Relaxed structures from a DFT study of interstitial H near the interface of pseudomorphic Al0.25Ga0.75N on GaN(0001)

They can include metastable forms and reference structures, such as a clean host or a free molecule. Learned potentials proposed many of the starting structures, and made any amorphous part.

A periodic cell (Al20Ga140HN160, net moment 1 μB), relaxed in r2SCAN:
321
Lattice="12.7344 0 0 0 11.0283 0 0 0 25.7721" pbc="T T T"
N 3.181 1.836 0.659
N 6.363 1.839 0.703
N 9.547 1.828 0.652
N 12.733 1.833 0.7
N 1.589 4.593 0.703
N 4.772 4.593 0.704
N 7.946 4.596 0.697
N 11.139 4.591 0.709
N -0.001 7.352 0.657
N 3.179 7.352 0.706
N 6.361 7.351 0.658
N 9.543 7.356 0.7
N 1.591 10.105 0.705
N 4.77 10.107 0.704
N 7.956 10.106 0.703
N 11.138 10.105 0.703
Ga 1.597 0.917 1.327
Ga 4.767 0.919 1.328
Ga 7.957 0.917 1.324
Ga 11.136 0.917 1.322
Ga 0.005 3.667 1.32
Ga 3.182 3.667 1.327
Ga 6.359 3.674 1.336
Ga 9.532 3.66 1.294
Ga 1.584 6.434 1.329
Ga 4.776 6.435 1.328
Ga 7.947 6.437 1.322
Ga 11.142 6.445 1.308
Ga 3.182 9.187 1.34
Ga 6.362 9.183 1.327
Ga 9.546 9.191 1.337
Ga 12.732 9.184 1.326
N 1.593 0.916 3.286
N 4.772 0.918 3.286
N 7.956 0.917 3.283
N 11.14 0.917 3.283
N 3.179 3.67 3.287
N 6.359 3.675 3.291
N 9.516 3.655 3.262
N 12.729 3.667 3.283
N 1.581 6.429 3.292
N 4.771 6.433 3.286
N 7.951 6.435 3.283
N 11.133 6.434 3.275
N 3.182 9.186 3.294
N 6.364 9.187 3.285
N 9.547 9.19 3.292
N 12.73 9.185 3.287
Ga 11.099 4.571 3.772
Ga 0.001 1.827 3.917
Ga 3.184 1.833 3.928
Ga 6.364 1.836 3.921
Ga 9.547 1.823 3.913
Ga 1.593 4.588 3.918
Ga 4.769 4.597 3.921
Ga 7.943 4.601 3.909
Ga 3.179 7.349 3.925
Ga 6.359 7.354 3.925
Ga 9.54 7.355 3.916
Ga 12.728 7.355 3.922
Ga 1.592 10.105 3.921
Ga 4.773 10.108 3.924
Ga 7.952 10.108 3.92
Ga 11.14 10.106 3.922
H 12.116 5.155 5.507
N 11.266 4.666 5.83
N 0.012 1.804 5.879
N 3.189 1.838 5.884
N 6.374 1.847 5.878
N 9.575 1.855 5.873
N 1.584 4.585 5.888
N 4.784 4.6 5.878
N 7.984 4.609 5.871
N 3.177 7.345 5.883
N 12.719 7.345 5.89
N 6.362 7.357 5.882
N 9.524 7.377 5.878
N 1.598 10.098 5.878
N 4.776 10.111 5.881
N 7.955 10.125 5.878
N 11.142 10.107 5.881
Ga 1.615 0.894 6.526
Ga 4.783 0.919 6.522
Ga 7.958 0.926 6.521
Ga 11.151 0.906 6.529
Ga 9.5 3.649 6.537
Ga 3.202 3.675 6.523
Ga 6.369 3.68 6.52
Ga 1.595 6.433 6.537
Ga 4.773 6.436 6.524
Ga 7.945 6.448 6.529
Ga 0.007 9.198 6.524
Ga 3.19 9.184 6.524
Ga 6.365 9.197 6.523
Ga 9.537 9.217 6.526
Ga 0.091 3.566 6.6
Ga 11.09 6.563 6.6
N 1.6 0.918 8.479
N 4.785 0.923 8.475
N 7.97 0.93 8.472
N 11.152 0.919 8.479
N 0.013 3.666 8.512
N 3.193 3.679 8.476
N 6.381 3.683 8.474
N 9.576 3.691 8.458
N 1.594 6.433 8.485
N 4.779 6.436 8.477
N 7.962 6.44 8.478
N 11.139 6.447 8.509
N 0.005 9.192 8.478
N 3.19 9.191 8.479
N 6.373 9.196 8.476
N 9.553 9.196 8.481
Ga 0.01 1.817 9.144
Ga 3.193 1.839 9.118
Ga 6.374 1.842 9.118
Ga 9.563 1.838 9.119
Ga 1.614 4.601 9.136
Ga 4.784 4.6 9.119
Ga 7.966 4.607 9.121
Ga 11.156 4.603 9.131
Ga 0.014 7.363 9.135
Ga 3.191 7.354 9.123
Ga 6.366 7.36 9.119
Ga 9.537 7.367 9.144
Ga 1.6 10.108 9.123
Ga 4.782 10.114 9.119
Ga 7.96 10.119 9.121
Ga 11.148 10.109 9.125
N 0.006 1.834 11.087
N 3.189 1.84 11.069
N 6.373 1.839 11.071
N 9.557 1.845 11.065
N 1.601 4.599 11.082
N 4.78 4.599 11.072
N 7.97 4.599 11.07
N 11.147 4.6 11.076
N 0.005 7.356 11.078
N 3.188 7.351 11.075
N 6.371 7.356 11.069
N 9.552 7.355 11.087
N 1.594 10.112 11.076
N 4.782 10.114 11.073
N 7.96 10.117 11.073
N 11.148 10.113 11.077
Ga 1.603 0.919 11.721
Ga 4.78 0.922 11.714
Ga 7.965 0.925 11.714
Ga 11.144 0.921 11.721
Ga 0.007 3.677 11.71
Ga 3.193 3.675 11.719
Ga 6.373 3.679 11.703
Ga 9.556 3.678 11.72
Ga 1.597 6.437 11.723
Ga 4.781 6.436 11.716
Ga 7.957 6.437 11.72
Ga 11.148 6.439 11.722
Ga 0.005 9.193 11.722
Ga 3.189 9.192 11.705
Ga 6.371 9.192 11.715
Ga 9.553 9.198 11.711
N 6.372 3.679 13.648
N 1.628 0.938 13.677
N 4.749 0.939 13.672
N 7.995 0.94 13.672
N 11.114 0.939 13.677
N 3.189 3.642 13.675
N 9.555 3.643 13.674
N 0.004 3.678 13.653
N 1.565 6.453 13.678
N 4.81 6.453 13.674
N 7.93 6.452 13.676
N 11.177 6.453 13.677
N 0.003 9.157 13.677
N 3.188 9.192 13.65
N 6.371 9.157 13.673
N 9.554 9.193 13.654
Ga 0.004 1.84 14.292
Al 3.189 1.84 14.279
Ga 6.371 1.841 14.29
Al 9.554 1.84 14.28
Ga 1.596 4.596 14.293
Ga 4.781 4.597 14.291
Ga 7.962 4.596 14.292
Ga 11.147 4.597 14.294
Al 0.004 7.354 14.281
Ga 3.188 7.355 14.292
Al 6.37 7.355 14.278
Ga 9.553 7.355 14.292
Ga 1.597 10.11 14.293
Ga 4.779 10.111 14.29
Ga 7.962 10.112 14.291
Ga 11.145 10.111 14.294
N 3.186 1.839 16.171
N 9.553 1.84 16.171
N 0.002 1.875 16.247
N 6.37 1.875 16.244
N 1.563 4.578 16.247
N 4.809 4.579 16.245
N 7.93 4.578 16.246
N 11.176 4.578 16.247
N 0.002 7.353 16.172
N 3.186 7.389 16.246
N 6.369 7.354 16.17
N 9.553 7.389 16.246
N 1.625 10.092 16.247
N 4.746 10.093 16.245
N 7.992 10.093 16.246
N 11.113 10.093 16.248
Ga 1.6 0.924 16.849
Ga 4.772 0.923 16.848
Ga 7.967 0.924 16.849
Ga 11.138 0.924 16.85
Al 0.002 3.677 16.846
Ga 3.186 3.67 16.849
Al 6.369 3.677 16.845
Ga 9.553 3.67 16.85
Ga 1.588 6.438 16.849
Ga 4.784 6.438 16.849
Ga 7.954 6.438 16.849
Ga 11.15 6.438 16.85
Ga 0.002 9.184 16.85
Al 3.186 9.191 16.845
Ga 6.369 9.184 16.848
Al 9.552 9.191 16.845
N 0.001 3.676 18.736
N 6.368 3.676 18.735
N 3.184 9.191 18.735
N 9.551 9.191 18.735
N 1.626 0.939 18.805
N 4.743 0.938 18.804
N 7.993 0.939 18.804
N 11.11 0.939 18.805
N 3.184 3.638 18.805
N 9.551 3.638 18.805
N 1.559 6.452 18.805
N 4.809 6.453 18.804
N 7.926 6.452 18.805
N 11.176 6.453 18.805
N 0.001 9.152 18.805
N 6.367 9.152 18.804
Ga 0.001 1.845 19.407
Al 3.184 1.838 19.406
Ga 6.367 1.845 19.407
Al 9.551 1.838 19.406
Ga 1.587 4.592 19.407
Ga 4.781 4.592 19.407
Ga 7.953 4.592 19.407
Ga 11.149 4.592 19.408
Al 0.001 7.352 19.407
Ga 3.184 7.359 19.407
Al 6.367 7.353 19.405
Ga 9.551 7.359 19.407
Ga 1.598 10.106 19.407
Ga 4.77 10.106 19.407
Ga 7.965 10.106 19.406
Ga 11.137 10.106 19.407
N 3.183 1.838 21.294
N 9.55 1.838 21.295
N -0.001 7.352 21.295
N 6.365 7.352 21.293
N 0 1.876 21.365
N 6.366 1.875 21.363
N 1.558 4.575 21.365
N 4.807 4.576 21.364
N 7.925 4.575 21.365
N 11.175 4.576 21.366
N 3.183 7.39 21.364
N 9.55 7.39 21.364
N 1.624 10.09 21.364
N 4.741 10.09 21.364
N 7.99 10.09 21.363
N 11.109 10.089 21.363
Ga 1.598 0.922 21.965
Ga 4.768 0.922 21.966
Ga 7.963 0.922 21.964
Ga 11.135 0.921 21.964
Al -0.001 3.675 21.967
Ga 3.183 3.668 21.965
Al 6.365 3.675 21.965
Ga 9.549 3.668 21.965
Ga 1.585 6.436 21.965
Ga 4.78 6.437 21.966
Ga 7.95 6.437 21.963
Ga 11.148 6.437 21.966
Ga -0.001 9.182 21.965
Al 3.183 9.189 21.967
Ga 6.365 9.182 21.965
Al 9.549 9.19 21.965
N 1.626 0.937 23.922
N 4.738 0.938 23.922
N 7.99 0.937 23.92
N 11.106 0.936 23.92
N 3.181 3.634 23.922
N 9.547 3.634 23.924
N 6.362 3.674 23.857
N 12.732 3.674 23.861
N 1.555 6.452 23.922
N 4.807 6.452 23.922
N 7.92 6.454 23.92
N 11.175 6.452 23.924
N 6.364 9.149 23.922
N 12.733 9.149 23.922
N 3.182 9.188 23.86
N 9.548 9.19 23.858
Ga -0.001 1.838 24.518
Al 3.182 1.836 24.531
Ga 6.364 1.841 24.521
Al 9.548 1.833 24.525
Ga 1.588 4.592 24.52
Ga 4.776 4.592 24.522
Ga 7.948 4.594 24.515
Ga 11.144 4.591 24.52
Al -0.001 7.352 24.529
Ga 3.181 7.355 24.524
Al 6.363 7.352 24.531
Ga 9.546 7.357 24.517
Ga 1.594 10.105 24.523
Ga 4.769 10.106 24.523
Ga 7.959 10.105 24.521
Ga 11.137 10.104 24.521

A periodic cell (Al20Ga140HN160, net moment 1 μB), relaxed in r2SCAN:
321
Lattice="12.7344 0 0 0 11.0283 0 0 0 25.7721" pbc="T T T"
N 0.005 1.832 0.697
N 3.188 1.838 0.657
N 6.371 1.839 0.704
N 9.553 1.832 0.654
N 1.602 4.597 0.697
N 4.784 4.595 0.704
N 7.959 4.595 0.703
N 11.151 4.592 0.708
N 0.009 7.355 0.654
N 3.191 7.354 0.703
N 6.373 7.351 0.66
N 9.553 7.355 0.703
N 1.599 10.107 0.702
N 4.779 10.108 0.704
N 7.964 10.107 0.705
N 11.145 10.106 0.703
Ga 1.605 0.919 1.323
Ga 4.774 0.92 1.327
Ga 7.965 0.919 1.326
Ga 11.14 0.919 1.322
Ga 0.02 3.667 1.306
Ga 3.193 3.669 1.323
Ga 6.37 3.674 1.338
Ga 9.547 3.662 1.308
Ga 1.595 6.439 1.322
Ga 4.786 6.436 1.327
Ga 7.958 6.435 1.328
Ga 11.155 6.446 1.308
Ga 0.006 9.187 1.325
Ga 3.189 9.19 1.339
Ga 6.37 9.183 1.328
Ga 9.554 9.191 1.337
N 1.599 0.918 3.283
N 4.776 0.919 3.285
N 7.962 0.917 3.285
N 11.143 0.918 3.283
N 0.035 3.659 3.27
N 3.193 3.674 3.283
N 6.373 3.674 3.294
N 9.557 3.666 3.275
N 1.597 6.437 3.282
N 4.784 6.435 3.285
N 7.967 6.43 3.291
N 11.157 6.435 3.275
N 0.005 9.189 3.284
N 3.188 9.19 3.292
N 6.37 9.185 3.286
N 9.556 9.189 3.294
Ga 11.184 4.572 3.773
Ga 0.005 1.824 3.909
Ga 3.188 1.839 3.924
Ga 6.368 1.834 3.924
Ga 9.551 1.829 3.92
Ga 1.611 4.602 3.909
Ga 4.781 4.598 3.92
Ga 7.96 4.589 3.918
Ga 0.012 7.357 3.919
Ga 3.193 7.354 3.922
Ga 6.373 7.351 3.928
Ga 9.558 7.355 3.917
Ga 1.598 10.11 3.919
Ga 4.78 10.11 3.923
Ga 7.958 10.106 3.921
Ga 11.148 10.107 3.922
H 10.167 5.163 5.508
N 11.016 4.669 5.828
N 3.177 1.848 5.88
N 6.362 1.839 5.881
N 9.539 1.805 5.88
N 12.711 1.857 5.872
N 1.568 4.61 5.871
N 4.766 4.601 5.878
N 7.967 4.586 5.888
N 6.374 7.347 5.884
N 9.566 7.345 5.888
N 0.027 7.378 5.88
N 3.189 7.359 5.879
N 1.596 10.127 5.877
N 4.776 10.112 5.88
N 7.953 10.099 5.878
N 11.144 10.108 5.881
Ga 1.593 0.928 6.52
Ga 4.769 0.921 6.521
Ga 7.935 0.896 6.526
Ga 11.136 0.907 6.529
Ga 0.052 3.65 6.538
Ga 3.183 3.682 6.52
Ga 6.35 3.676 6.522
Ga 1.607 6.449 6.528
Ga 4.777 6.438 6.523
Ga 7.957 6.435 6.537
Ga 0.014 9.219 6.526
Ga 3.186 9.198 6.522
Ga 6.361 9.186 6.523
Ga 9.544 9.199 6.524
Ga 9.461 3.569 6.598
Ga 11.195 6.565 6.599
N 1.582 0.931 8.472
N 4.769 0.924 8.475
N 7.952 0.919 8.479
N 11.136 0.921 8.479
N 3.172 3.684 8.472
N 6.36 3.68 8.478
N 9.54 3.668 8.508
N 12.712 3.692 8.46
N 1.591 6.441 8.478
N 4.773 6.437 8.476
N 7.96 6.434 8.485
N 11.148 6.448 8.509
N 0 9.198 8.479
N 3.18 9.197 8.478
N 6.363 9.192 8.477
N 9.548 9.194 8.48
Ga 3.179 1.845 9.115
Ga 6.359 1.839 9.12
Ga 9.543 1.82 9.141
Ga 12.724 1.838 9.121
Ga 1.59 4.608 9.121
Ga 4.766 4.601 9.119
Ga 7.941 4.602 9.135
Ga 11.129 4.604 9.131
Ga 0.016 7.369 9.141
Ga 3.186 7.36 9.12
Ga 6.362 7.357 9.12
Ga 9.539 7.363 9.136
Ga 1.591 10.12 9.12
Ga 4.773 10.115 9.118
Ga 7.951 10.11 9.123
Ga 11.141 10.11 9.124
N 3.179 1.843 11.065
N 6.363 1.839 11.074
N 9.546 1.838 11.081
N 12.728 1.843 11.07
N 1.586 4.601 11.07
N 4.767 4.6 11.072
N 7.955 4.6 11.082
N 11.134 4.601 11.075
N 0 7.359 11.081
N 3.181 7.354 11.073
N 6.364 7.355 11.07
N 9.547 7.354 11.082
N 1.586 10.118 11.073
N 4.774 10.115 11.072
N 7.953 10.113 11.076
N 11.142 10.114 11.076
Ga 1.59 0.927 11.714
Ga 4.769 0.923 11.714
Ga 7.952 0.921 11.721
Ga 11.139 0.922 11.721
Ga 3.179 3.678 11.714
Ga 6.359 3.678 11.707
Ga 9.544 3.677 11.721
Ga 12.729 3.681 11.708
Ga 1.591 6.438 11.72
Ga 4.774 6.438 11.716
Ga 7.952 6.439 11.722
Ga 11.141 6.44 11.721
Ga -0.001 9.197 11.722
Ga 3.181 9.196 11.703
Ga 6.362 9.192 11.716
Ga 9.547 9.197 11.71
N 3.181 9.194 13.649
N 1.62 0.942 13.672
N 4.741 0.94 13.672
N 7.987 0.94 13.677
N 11.11 0.94 13.676
N 3.18 3.644 13.671
N 9.549 3.643 13.676
N 6.364 3.679 13.651
N 12.732 3.68 13.65
N 1.56 6.454 13.675
N 4.805 6.454 13.673
N 7.926 6.454 13.677
N 11.172 6.454 13.676
N 6.365 9.157 13.674
N 9.549 9.194 13.653
N 12.733 9.159 13.677
Al 3.181 1.842 14.276
Ga 6.364 1.841 14.291
Al 9.548 1.841 14.279
Ga 12.733 1.842 14.292
Ga 1.59 4.598 14.292
Ga 4.773 4.598 14.29
Ga 7.955 4.598 14.292
Ga 11.141 4.598 14.293
Al -0.001 7.356 14.279
Ga 3.183 7.357 14.291
Al 6.364 7.356 14.279
Ga 9.549 7.356 14.293
Ga 1.591 10.114 14.291
Ga 4.773 10.113 14.29
Ga 7.956 10.112 14.293
Ga 11.141 10.112 14.294
N 3.183 1.841 16.169
N 9.55 1.841 16.171
N -0.001 1.877 16.246
N 6.366 1.876 16.246
N 1.56 4.58 16.246
N 4.805 4.58 16.245
N 7.927 4.579 16.246
N 11.173 4.58 16.247
N 0 7.355 16.171
N 3.183 7.391 16.245
N 6.366 7.355 16.171
N 9.55 7.39 16.247
N 1.622 10.095 16.245
N 4.743 10.094 16.244
N 7.989 10.094 16.247
N 11.111 10.094 16.247
Ga 1.598 0.925 16.848
Ga 4.768 0.925 16.848
Ga 7.964 0.925 16.849
Ga 11.136 0.925 16.849
Al -0.001 3.679 16.846
Ga 3.183 3.671 16.848
Al 6.366 3.678 16.845
Ga 9.55 3.671 16.849
Ga 1.585 6.439 16.849
Ga 4.781 6.439 16.848
Ga 7.952 6.439 16.849
Ga 11.148 6.439 16.849
Ga 0 9.186 16.849
Al 3.183 9.193 16.844
Ga 6.366 9.186 16.849
Al 9.55 9.193 16.846
N 0.001 3.678 18.735
N 6.368 3.678 18.735
N 3.184 9.192 18.734
N 9.551 9.192 18.735
N 1.626 0.94 18.804
N 4.743 0.94 18.803
N 7.993 0.94 18.804
N 11.11 0.94 18.805
N 3.184 3.639 18.804
N 9.551 3.639 18.805
N 1.56 6.454 18.804
N 4.809 6.454 18.804
N 7.927 6.454 18.805
N 11.177 6.454 18.805
N 0.001 9.153 18.804
N 6.367 9.154 18.804
Ga 0.001 1.846 19.407
Al 3.185 1.84 19.405
Ga 6.368 1.846 19.406
Al 9.551 1.84 19.406
Ga 1.587 4.593 19.407
Ga 4.782 4.594 19.406
Ga 7.954 4.593 19.407
Ga 11.149 4.593 19.407
Al 0.001 7.354 19.406
Ga 3.185 7.361 19.406
Al 6.368 7.354 19.406
Ga 9.552 7.36 19.407
Ga 1.599 10.107 19.406
Ga 4.771 10.107 19.407
Ga 7.965 10.107 19.407
Ga 11.138 10.107 19.406
N 3.187 1.839 21.293
N 9.552 1.839 21.294
N 0.002 7.353 21.294
N 6.369 7.353 21.294
N 0.002 1.877 21.364
N 6.369 1.877 21.363
N 1.561 4.577 21.364
N 4.811 4.577 21.363
N 7.928 4.577 21.364
N 11.178 4.577 21.365
N 3.187 7.391 21.363
N 9.553 7.391 21.364
N 1.627 10.091 21.363
N 4.745 10.091 21.364
N 7.994 10.091 21.364
N 11.111 10.091 21.363
Ga 1.602 0.923 21.964
Ga 4.771 0.923 21.965
Ga 7.967 0.923 21.965
Ga 11.138 0.923 21.963
Al 0.003 3.677 21.966
Ga 3.187 3.669 21.964
Al 6.369 3.676 21.966
Ga 9.553 3.669 21.965
Ga 1.589 6.438 21.963
Ga 4.785 6.438 21.965
Ga 7.954 6.438 21.965
Ga 11.151 6.438 21.965
Ga 0.002 9.184 21.964
Al 3.186 9.191 21.966
Ga 6.369 9.183 21.966
Al 9.553 9.191 21.966
N 1.632 0.938 23.92
N 4.744 0.939 23.922
N 7.996 0.938 23.921
N 11.11 0.938 23.92
N 3.189 3.635 23.92
N 9.554 3.635 23.924
N 0.004 3.676 23.86
N 6.37 3.676 23.858
N 1.562 6.455 23.919
N 4.815 6.453 23.922
N 7.927 6.453 23.922
N 11.181 6.454 23.924
N 6.37 9.149 23.922
N 0.004 9.151 23.92
N 3.188 9.19 23.858
N 9.553 9.191 23.858
Ga 0.004 1.838 24.515
Al 3.188 1.838 24.53
Ga 6.37 1.842 24.522
Al 9.553 1.835 24.527
Ga 1.596 4.595 24.515
Ga 4.784 4.593 24.522
Ga 7.957 4.594 24.52
Ga 11.15 4.593 24.519
Al 0.006 7.354 24.526
Ga 3.189 7.357 24.521
Al 6.371 7.352 24.532
Ga 9.552 7.358 24.52
Ga 1.6 10.107 24.521
Ga 4.776 10.107 24.523
Ga 7.965 10.107 24.522
Ga 11.142 10.106 24.52

A periodic cell (Al20Ga140HN160, charge +1), relaxed in HSE06:
321
Lattice="12.7344 0 0 0 11.0283 0 0 0 25.7721" pbc="T T T"
N 9.544 1.807 0.64
N 0.024 7.373 0.64
N 0.006 1.81 0.684
N 3.184 1.841 0.663
N 6.366 1.843 0.707
N 1.617 4.605 0.684
N 4.777 4.598 0.704
N 7.929 4.605 0.683
N 3.186 7.356 0.706
N 6.364 7.354 0.661
N 9.527 7.375 0.683
N 1.601 10.107 0.704
N 4.773 10.11 0.707
N 7.953 10.107 0.704
N 11.14 10.105 0.706
N 11.144 4.595 0.801
Ga 9.466 3.622 1.239
Ga 11.147 6.534 1.239
Ga 1.61 0.911 1.33
Ga 4.77 0.92 1.331
Ga 7.949 0.91 1.331
Ga 11.138 0.914 1.325
Ga 0.084 3.628 1.255
Ga 3.198 3.67 1.33
Ga 6.352 3.675 1.343
Ga 1.596 6.441 1.326
Ga 4.78 6.437 1.33
Ga 7.945 6.441 1.325
Ga 0.009 9.2 1.33
Ga 3.188 9.189 1.344
Ga 6.362 9.184 1.33
Ga 9.541 9.205 1.342
N 0.031 3.658 3.242
N 9.513 3.653 3.23
Ga 11.137 4.599 3.186
N 11.143 6.479 3.23
N 1.591 0.923 3.289
N 4.773 0.921 3.289
N 7.962 0.922 3.289
N 11.14 0.924 3.285
N 3.18 3.676 3.289
N 6.368 3.678 3.297
N 1.586 6.433 3.285
N 4.777 6.434 3.289
N 7.96 6.433 3.285
N 0 9.188 3.289
N 3.183 9.19 3.297
N 6.367 9.188 3.289
N 9.55 9.191 3.297
Ga 3.184 1.838 3.933
Ga 6.365 1.837 3.93
Ga 9.552 1.83 3.934
Ga 12.732 1.83 3.931
Ga 1.597 4.602 3.932
Ga 4.774 4.598 3.93
Ga 7.952 4.602 3.93
Ga 0.008 7.356 3.933
Ga 3.186 7.353 3.929
Ga 6.364 7.354 3.932
Ga 9.541 7.355 3.93
Ga 1.593 10.11 3.93
Ga 4.776 10.11 3.929
Ga 7.955 10.11 3.93
Ga 11.143 10.109 3.93
H 11.163 4.583 5.137
N 0.001 1.843 5.886
N 3.183 1.839 5.887
N 6.368 1.839 5.885
N 9.551 1.844 5.886
N 1.587 4.593 5.886
N 4.776 4.597 5.884
N 7.965 4.593 5.885
N 3.18 7.349 5.885
N 6.371 7.35 5.886
N 9.556 7.35 5.884
N 12.729 7.351 5.886
N 1.592 10.109 5.884
N 4.776 10.108 5.885
N 7.958 10.109 5.884
N 11.143 10.114 5.885
N 11.146 4.594 6.141
Ga 1.597 0.914 6.528
Ga 4.776 0.917 6.527
Ga 7.954 0.914 6.528
Ga 11.143 0.921 6.534
Ga 3.191 3.676 6.528
Ga 6.361 3.676 6.528
Ga 1.592 6.433 6.534
Ga 4.775 6.434 6.527
Ga 7.96 6.434 6.533
Ga 0.003 9.198 6.529
Ga 3.185 9.189 6.527
Ga 6.366 9.189 6.527
Ga 9.548 9.197 6.529
Ga 0.057 3.643 6.597
Ga 9.498 3.646 6.591
Ga 11.143 6.495 6.591
N 1.591 0.919 8.48
N 4.776 0.92 8.479
N 7.96 0.919 8.48
N 11.143 0.921 8.485
N 0.011 3.67 8.527
N 3.184 3.678 8.48
N 6.368 3.678 8.482
N 9.541 3.671 8.52
N 1.59 6.432 8.485
N 4.775 6.433 8.479
N 7.962 6.432 8.484
N 11.143 6.445 8.52
N 0.001 9.191 8.481
N 3.184 9.19 8.481
N 6.367 9.19 8.479
N 9.55 9.19 8.483
Ga 0.003 1.825 9.144
Ga 3.185 1.838 9.121
Ga 6.367 1.837 9.123
Ga 9.549 1.828 9.14
Ga 1.604 4.6 9.144
Ga 4.775 4.596 9.124
Ga 7.951 4.599 9.142
Ga 11.142 4.596 9.144
Ga 0.008 7.359 9.14
Ga 3.186 7.352 9.123
Ga 6.366 7.353 9.121
Ga 9.543 7.358 9.143
Ga 1.593 10.11 9.124
Ga 4.777 10.11 9.121
Ga 7.956 10.11 9.124
Ga 11.144 10.109 9.126
N 0 1.832 11.091
N 3.184 1.839 11.071
N 6.368 1.836 11.076
N 9.551 1.835 11.084
N 1.598 4.599 11.09
N 4.774 4.596 11.077
N 7.959 4.598 11.089
N 11.141 4.597 11.09
N 3.184 7.35 11.076
N 0.004 7.354 11.084
N 6.367 7.352 11.071
N 9.548 7.352 11.089
N 1.59 10.111 11.077
N 4.778 10.111 11.075
N 7.957 10.111 11.077
N 11.145 10.11 11.079
Ga 1.597 0.919 11.723
Ga 4.774 0.92 11.717
Ga 7.958 0.919 11.723
Ga 11.141 0.917 11.729
Ga 0.002 3.675 11.715
Ga 3.187 3.673 11.723
Ga 6.365 3.675 11.711
Ga 9.549 3.673 11.726
Ga 1.594 6.437 11.728
Ga 4.778 6.435 11.719
Ga 7.954 6.436 11.727
Ga 11.145 6.437 11.726
Ga 0.001 9.191 11.724
Ga 3.185 9.19 11.706
Ga 6.367 9.188 11.718
Ga 9.55 9.193 11.713
N 1.623 0.936 13.68
N 4.745 0.937 13.675
N 7.988 0.936 13.679
N 11.113 0.936 13.683
N 3.185 3.641 13.68
N 9.55 3.641 13.682
N 0.001 3.676 13.659
N 6.367 3.676 13.656
N 1.563 6.451 13.682
N 4.806 6.451 13.676
N 7.928 6.451 13.682
N 11.173 6.452 13.682
N 0 9.157 13.681
N 3.184 9.19 13.652
N 6.367 9.155 13.676
N 9.551 9.192 13.657
Ga 0.001 1.84 14.297
Al 3.185 1.838 14.281
Ga 6.366 1.84 14.295
Al 9.55 1.838 14.283
Ga 1.591 4.594 14.297
Ga 4.777 4.595 14.296
Ga 7.957 4.594 14.297
Ga 11.144 4.595 14.298
Al 0.001 7.353 14.284
Ga 3.185 7.355 14.295
Al 6.367 7.353 14.281
Ga 9.551 7.355 14.297
Ga 1.595 10.108 14.296
Ga 4.774 10.109 14.292
Ga 7.96 10.108 14.296
Ga 11.141 10.108 14.299
N 3.184 1.838 16.175
N 9.551 1.839 16.177
N 6.367 1.873 16.25
N 0 7.352 16.177
N 3.184 7.388 16.25
N 6.367 7.353 16.175
N 4.745 10.092 16.247
N 0 1.874 16.252
N 1.562 4.578 16.252
N 4.806 4.578 16.25
N 7.929 4.578 16.252
N 11.173 4.578 16.253
N 9.551 7.387 16.252
N 1.622 10.092 16.25
N 7.989 10.092 16.25
N 11.112 10.092 16.253
Ga 4.768 0.923 16.849
Al 0 3.677 16.849
Al 6.367 3.676 16.847
Ga 4.783 6.438 16.849
Al 3.184 9.191 16.846
Ga 6.366 9.183 16.849
Al 9.55 9.19 16.848
Ga 1.599 0.924 16.851
Ga 7.966 0.924 16.851
Ga 11.136 0.924 16.852
Ga 3.184 3.668 16.851
Ga 9.551 3.668 16.853
Ga 1.585 6.438 16.852
Ga 7.952 6.438 16.852
Ga 11.15 6.438 16.853
Ga 0.001 9.182 16.852
N -0.001 3.677 18.743
N 6.368 3.677 18.74
N 3.184 9.191 18.738
N 9.55 9.19 18.74
N 1.624 0.939 18.809
N 4.743 0.938 18.806
N 7.992 0.939 18.809
N 11.11 0.94 18.811
N 3.183 3.639 18.809
N 9.551 3.64 18.812
N 1.559 6.452 18.811
N 4.808 6.453 18.806
N 7.927 6.452 18.811
N 11.175 6.451 18.812
N 0 9.152 18.809
N 6.366 9.154 18.806
Ga 0.001 1.847 19.409
Al 3.185 1.838 19.404
Ga 6.366 1.846 19.404
Al 9.55 1.84 19.408
Ga 1.585 4.591 19.409
Ga 4.782 4.593 19.404
Ga 7.953 4.591 19.408
Ga 11.149 4.592 19.411
Al -0.001 7.352 19.409
Ga 3.185 7.361 19.404
Al 6.366 7.354 19.404
Ga 9.552 7.36 19.408
Ga 1.6 10.105 19.404
Ga 4.769 10.106 19.406
Ga 7.964 10.106 19.404
Ga 11.136 10.105 19.403
N 3.186 1.838 21.295
N 9.549 1.841 21.303
N 6.365 7.354 21.295
N 12.732 7.352 21.303
N 0.001 1.878 21.373
N 6.365 1.875 21.364
N 1.558 4.575 21.372
N 4.808 4.579 21.364
N 7.928 4.575 21.372
N 11.175 4.577 21.377
N 3.185 7.391 21.364
N 9.553 7.389 21.372
N 1.625 10.091 21.364
N 4.743 10.091 21.366
N 7.989 10.091 21.364
N 11.11 10.091 21.363
Ga 1.604 0.922 21.959
Ga 4.768 0.922 21.964
Ga 7.961 0.922 21.959
Ga 11.135 0.921 21.956
Al -0.001 3.677 21.973
Ga 3.187 3.666 21.958
Al 6.364 3.674 21.961
Ga 9.551 3.669 21.969
Ga 1.589 6.44 21.957
Ga 4.782 6.438 21.962
Ga 7.947 6.44 21.956
Ga 11.15 6.437 21.969
Ga 0.001 9.186 21.958
Al 3.185 9.191 21.965
Ga 6.365 9.183 21.963
Al 9.55 9.194 21.96
N 1.632 0.937 23.919
N 4.741 0.939 23.925
N 7.987 0.937 23.918
N 11.108 0.933 23.916
N 3.188 3.634 23.918
N 9.552 3.639 23.946
N 6.361 3.673 23.856
N 12.731 3.679 23.882
N 1.563 6.457 23.916
N 4.809 6.453 23.923
N 7.917 6.457 23.915
N 11.176 6.451 23.946
N 0.001 9.157 23.918
N 3.185 9.191 23.861
N 6.365 9.152 23.924
N 9.548 9.198 23.856
Ga 0.003 1.825 24.5
Al 3.186 1.838 24.53
Ga 6.364 1.843 24.52
Al 9.547 1.822 24.512
Ga 1.604 4.601 24.5
Ga 4.779 4.594 24.519
Ga 7.937 4.601 24.5
Ga 11.146 4.594 24.531
Al 0.014 7.363 24.512
Ga 3.188 7.36 24.52
Al 6.362 7.356 24.53
Ga 9.534 7.368 24.5
Ga 1.601 10.107 24.518
Ga 4.771 10.108 24.523
Ga 7.957 10.108 24.518
Ga 11.138 10.104 24.518
